Relaxed structures: Fm-3m CoSi2(110) on I-42d CaGeN2(110)

4 cells of CoSi2(110) on 3 of CaGeN2(110), with [1-10] along [1-10]; the film is strained by +2.4% and −0.1% in the plane and −0.6% along its normal. The learned potential PET-MAD placed the film on the substrate, for up to three pairs of terminations. DFT then relaxed up to 6 Å on each side of the interface, with the rest of the substrate held and the rest of the film rigid, and the same atoms of each slab alone.

The interface (30 Ca, 28 Co, 30 Ge, 60 N and 56 Si atoms), relaxed in r2SCAN+rVV10:
204
Lattice="-5.6585 5.2024 0 -4.3451 -10.4047 0 0 0 44.8" pbc="T T F"
N -5.556 -5.267 7.099
N -5.994 -0.065 7.099
N -0.773 -0.065 7.099
Ca -4.687 -7.963 7.225
Ca -5.125 -2.761 7.225
Ca -5.562 2.442 7.225
Ge -7.168 -5.051 7.734
Ge -7.606 0.151 7.734
Ge -2.385 0.151 7.734
N -8.142 -3.507 7.829
N -2.921 -3.507 7.829
N -3.359 1.696 7.829
N -7.731 -6.071 9.13
N -8.168 -0.868 9.13
N -2.948 -0.868 9.13
Ca -9.875 -5.144 9.325
Ca -4.654 -5.144 9.325
Ca -5.092 0.058 9.325
Ge -7.623 -2.608 9.387
Ge -2.403 -2.608 9.387
Ge -2.841 2.594 9.387
N -5.388 -8.238 9.623
N -5.826 -3.035 9.623
N -6.264 2.167 9.623
N -8.441 -3.062 10.987
N -3.22 -3.062 10.987
N -3.658 2.141 10.987
Ge -4.565 -7.796 11.258
Ca -7.34 -5.18 11.311
Ge -5.003 -2.594 11.258
Ca -7.777 0.023 11.311
Ca -2.557 0.023 11.311
Ge -5.441 2.609 11.258
N -5.146 -6.057 11.57
N -5.584 -0.855 11.57
N -0.363 -0.855 11.57
N -4.938 -8.66 12.88
N -5.376 -3.457 12.88
N -5.814 1.745 12.88
Ge -4.783 -5.202 13.185
Ca -7.612 -2.601 13.185
Ca -2.392 -2.601 13.185
Ge -5.221 0 13.185
Ge 0 0 13.185
Ca -2.829 2.601 13.185
N -8.215 -5.647 13.489
N -2.994 -5.647 13.489
N -3.432 -0.444 13.489
N -5.605 -5.647 14.802
N -6.043 -0.444 14.802
N -0.822 -0.444 14.802
Ca -4.564 -7.804 15.106
Ge -7.393 -5.202 15.106
Ge -2.173 -5.202 15.106
Ca -5.002 -2.601 15.106
Ge -2.61 0 15.106
Ca -5.44 2.601 15.106
N -7.986 -3.457 15.411
N -2.765 -3.457 15.411
N -3.203 1.745 15.411
N -7.767 -6.059 16.724
N -2.546 -6.059 16.724
N -2.984 -0.856 16.724
Ca -4.783 -5.202 17.028
Ge -7.612 -2.601 17.028
Ge -2.392 -2.601 17.028
Ca -5.221 0 17.028
Ca 0 0 17.028
Ge -2.829 2.601 17.028
N -5.386 -8.248 17.332
N -5.824 -3.046 17.332
N -6.261 2.157 17.332
N -8.434 -3.046 18.645
N -3.213 -3.046 18.645
N -3.651 2.157 18.645
Ge -4.564 -7.804 18.95
Ca -7.393 -5.202 18.95
Ca -2.173 -5.202 18.95
Ge -5.002 -2.601 18.95
Ca -2.61 0 18.95
Ge -5.44 2.601 18.95
N -5.157 -6.059 19.254
N -5.595 -0.856 19.254
N -0.374 -0.856 19.254
N -4.977 -8.67 20.554
N -5.257 -3.418 20.609
N -5.868 1.73 20.555
Ca -7.428 -2.499 20.819
Ge -4.775 -5.186 20.867
Ca -2.458 -2.575 20.868
Ge -5.251 -0.005 20.878
Ge -0.004 0.001 20.855
Ca -2.931 2.468 20.919
N -3.435 -0.309 21.079
N -8.24 -5.749 21.183
N -3.029 -5.745 21.23
N -0.866 -0.49 22.425
N -5.598 -5.551 22.516
N -6.042 -0.566 22.488
Ca -4.373 -7.578 22.638
Ge -7.392 -5.173 22.721
Ge -2.649 -0.062 22.723
Ge -7.818 -0.102 22.839
Ca -5.672 2.522 22.817
N -7.877 -3.423 22.921
N -2.412 -3.514 23.043
Ca -5.031 -2.681 23
N -3.382 1.649 23.19
N -3.151 -1.131 24.107
N -2.853 -6.238 24.396
Ca -4.38 -10.19 24.485
N -7.683 -5.989 24.501
Ca -4.923 0.123 24.626
Ge -7.883 -2.874 24.746
Ge -2.5 -2.733 24.732
Ge -2.849 2.547 24.736
N -5.301 -7.967 24.81
Ca -5.186 -5.574 24.888
N -6.084 -2.506 25.155
N -6.145 2.268 25.315
Si -2.667 -5.769 26.173
Si -7.881 -5.506 26.449
Si -5.099 -8.178 26.562
Si -5.497 -3.263 26.621
Si -5.301 3.159 26.632
Co -3.316 -3.654 26.659
Co -6.146 -1.101 26.697
Si -6.74 1.126 26.726
Si -3.868 -1.491 27.019
Si -2.345 0.344 27.004
Co -3.141 2.524 27.026
Co -4.437 -10.313 27.083
Co -3.766 -7.027 28.042
Co -6.571 -4.469 28.179
Si -6.061 -6.675 28.341
Si -4.261 -4.799 28.379
Si -8.776 -4.041 28.447
Si -7.127 -2.176 28.409
Si -2.476 -2.919 28.608
Si -5.379 -0.282 28.625
Co -5.77 2.005 28.553
Si -0.888 -1.065 28.745
Si -3.64 1.414 28.846
Co -3.075 -0.714 28.994
Si -4.652 -7.983 30.197
Si -2.943 -6.166 30.227
Si -7.486 -5.421 30.239
Si -5.766 -3.603 30.243
Co -6.939 -7.641 30.27
Co -9.761 -5.036 30.263
Co -3.451 -3.947 30.361
Co -6.351 -1.33 30.36
Si -6.821 0.952 30.378
Si -4.905 3.088 30.425
Si -4.149 -1.79 30.528
Si -1.997 0.54 30.503
Co -3.816 -7.102 32.196
Si -6.114 -6.763 32.195
Si -4.348 -4.841 32.196
Co -6.645 -4.501 32.196
Si -8.943 -4.162 32.195
Si -2.527 -2.861 32.195
Si -7.177 -2.24 32.196
Si -0.761 -0.939 32.196
Co -3.058 -0.599 32.196
Si -5.356 -0.26 32.195
Si -3.59 1.662 32.196
Co -5.887 2.002 32.196
Si -4.728 -8.093 34.035
Si -2.902 -6.108 34.034
Si -7.558 -5.492 34.035
Si -5.731 -3.507 34.034
Si -3.97 -1.59 34.035
Si -2.144 0.395 34.034
Si -6.8 1.011 34.035
Si -4.973 2.996 34.034
Co -7.024 -7.752 34.062
Co -9.854 -5.151 34.062
Co -3.437 -3.85 34.062
Co -6.266 -1.249 34.062
Co -3.818 -7.1 35.904
Si -6.119 -6.762 35.917
Si -4.345 -4.835 35.915
Co -6.647 -4.499 35.904
Si -8.948 -4.161 35.917
Si -2.531 -2.861 35.917
Si -7.175 -2.234 35.915
Si -0.758 -0.933 35.915
Co -3.06 -0.597 35.904
Si -5.361 -0.259 35.917
Si -3.588 1.668 35.915
Co -5.889 2.004 35.904
Si -4.779 -8.137 37.672
Co -7.031 -7.749 37.73
Si -2.866 -6.06 37.674
Si -7.608 -5.536 37.672
Co -9.86 -5.147 37.73
Co -3.444 -3.847 37.73
Si -5.695 -3.458 37.674
Si -4.021 -1.634 37.672
Co -6.273 -1.246 37.73
Si -2.108 0.443 37.674
Si -6.851 0.967 37.672
Si -4.937 3.045 37.674

The strained slab of Fm-3m CoSi2(110) alone (28 Co and 56 Si atoms), relaxed in r2SCAN+rVV10:
84
Lattice="-5.6585 5.2024 0 -4.3451 -10.4047 0 0 0 25.6" pbc="T T F"
Co -7.062 -7.843 7.222
Co -9.891 -5.242 7.222
Co -3.385 -3.842 7.222
Co -6.214 -1.241 7.222
Si -4.815 -8.237 7.307
Si -2.802 -6.049 7.307
Si -7.645 -5.636 7.307
Si -5.631 -3.448 7.307
Si -3.893 -1.553 7.286
Si -2.209 0.273 7.285
Si -6.722 1.048 7.286
Si -5.038 2.874 7.285
Co -3.808 -7.143 8.991
Si -6.12 -6.814 9.037
Si -4.326 -4.872 9.038
Co -6.638 -4.542 8.991
Si -8.95 -4.212 9.037
Si -7.155 -2.271 9.038
Si -2.521 -2.9 9.094
Si -0.75 -0.982 9.094
Si -5.35 -0.298 9.094
Si -3.579 1.619 9.094
Co -3.05 -0.64 9.219
Co -5.88 1.961 9.219
Si -4.696 -8.117 10.919
Co -6.988 -7.765 10.931
Si -2.92 -6.17 10.919
Si -7.525 -5.516 10.919
Co -9.817 -5.164 10.931
Co -3.457 -3.921 10.931
Si -5.749 -3.568 10.919
Co -6.287 -1.319 10.931
Si -4.008 -1.687 10.982
Si -2.092 0.406 10.981
Si -6.837 0.914 10.982
Si -4.921 3.008 10.981
Co -3.807 -7.144 12.8
Si -6.105 -6.804 12.8
Si -4.339 -4.882 12.8
Co -6.636 -4.542 12.8
Si -8.935 -4.203 12.8
Si -2.518 -2.903 12.8
Si -7.169 -2.281 12.8
Si -0.752 -0.981 12.8
Co -3.049 -0.641 12.8
Si -5.348 -0.301 12.8
Si -3.581 1.621 12.8
Co -5.878 1.96 12.8
Si -4.72 -8.135 14.639
Si -2.894 -6.149 14.639
Si -7.549 -5.534 14.639
Si -5.723 -3.548 14.639
Si -3.962 -1.632 14.639
Si -2.136 0.354 14.639
Si -6.791 0.969 14.639
Si -4.965 2.955 14.639
Co -7.016 -7.794 14.667
Co -9.845 -5.193 14.667
Co -3.429 -3.892 14.667
Co -6.258 -1.291 14.667
Co -3.809 -7.142 16.509
Si -6.11 -6.804 16.522
Si -4.337 -4.876 16.52
Co -6.638 -4.541 16.509
Si -8.939 -4.203 16.522
Si -2.523 -2.902 16.522
Si -7.166 -2.275 16.52
Si -0.75 -0.975 16.52
Co -3.051 -0.639 16.509
Si -5.352 -0.301 16.522
Si -3.579 1.627 16.52
Co -5.881 1.962 16.509
Si -4.771 -8.179 18.277
Co -7.023 -7.79 18.334
Si -2.857 -6.101 18.279
Si -7.6 -5.578 18.277
Co -9.852 -5.189 18.334
Co -3.435 -3.889 18.334
Si -5.686 -3.5 18.279
Si -4.013 -1.676 18.277
Co -6.265 -1.287 18.334
Si -2.099 0.402 18.279
Si -6.842 0.925 18.277
Si -4.928 3.003 18.279
